Orthorhombic CsCaClBr2 from first principles

This crystal was built from KCaClBr2 (Cmcm; itself a constructed crystal) by replacing K by Cs.

Method
We optimised the atoms and lattice with plane-wave PBEsol in GPAW, keeping the symmetry. We then ran the hybrid HSE06 (VASP) on the result. For comparison we relaxed it with the machine-learned potential PET-MAD-S 1.6.

Computing times, on virtual CPUs of a shared Intel Xeon server
Method | k-points | One run
PBEsol (GPAW) | 6×6×3 | 10 min on 2 CPUs
r2SCAN (VASP) | 6×6×3 | not given
TASK (VASP) | 6×6×3 | not given
PBE0 (VASP) | 4×4×2 | not given
HSE06 (VASP) | 4×4×2 | not given
HSE06+BSE (VASP) | 5×5×2 | not given
PET-MAD-S 1.6 | n/a | under 1 s on 1 CPU
One run is the wall time to compute the 10-atom cell from scratch, at fixed geometry with those k-points, plus any analysis of its bands, orbitals and charges, which differs between methods. The time of a method with +BSE in its name includes its semilocal bands and screening, but not the run whose gap it borrows.

The formation energy's elemental references include the Br2 molecule.

Properties
Property | Method and value
Band gap (eV) | PBEsol gives 4.50, HSE06 gives 5.92
Formation energy (eV/atom) | PBEsol gives −2.196, PET-MAD-S 1.6 gives −2.441
Volume per atom (Å³) | PBEsol gives 33.42, PET-MAD-S 1.6 gives 34.79
Bulk modulus (GPa) | PBEsol gives 21, PET-MAD-S 1.6 gives 21
Harmonic-mean electron mass (m_e) | PBEsol gives 0.693
Harmonic-mean hole mass (m_e) | PBEsol gives 1.07

In PBEsol the gap is indirect; the valence edge is mainly Br p; the conduction edge is mainly Ca d. TASK in the program VASP disagrees on the harmonic-mean hole mass, giving 1.38 m_e. Excitons were added by the Bethe-Salpeter equation (HSE06+BSE, in VASP), on PBEsol bands moved rigidly to the gap of HSE06. In tests, such excitons' binding energies lay up to 35% above those of published calculations. The ions are held still. In a polar crystal their screening weakens the real binding, at times severalfold if it is well under 1 eV. The equation's k-mesh and limited bands can put its refractive index 5% off, or 10% near the absorption edge. HSE06's gap is often 1 to 3 eV too narrow in a wide-gap crystal, and about 1 eV in a thin film, which puts the excitons too low by as much, and an index up to 15% too high. In HSE06+BSE, the lowest direct exciton's binding energy is 0.95 eV, the lowest bright exciton's energy is 5.14 eV and the mean refractive index at 589 nm is 1.88. The binding energy counts from the smallest direct gap, and that exciton is bright.

Stability
At 0 K, PBEsol finds no imaginary vibration at the zone centre.

Structure
data_CsCaClBr2
_symmetry_space_group_name_H-M 'Cmcm'
_symmetry_Int_Tables_number 63
_cell_length_a 4.291
_cell_length_b 15.019
_cell_length_c 10.371
_cell_angle_alpha 90
_cell_angle_beta 90
_cell_angle_gamma 90
loop_
_atom_site_label
_atom_site_fract_x
_atom_site_fract_y
_atom_site_fract_z
Cl1 0 0.0558 0.25
Cs1 0 0.7353 0.25
Ca1 0 0 0
Br1 0 0.3749 0.0527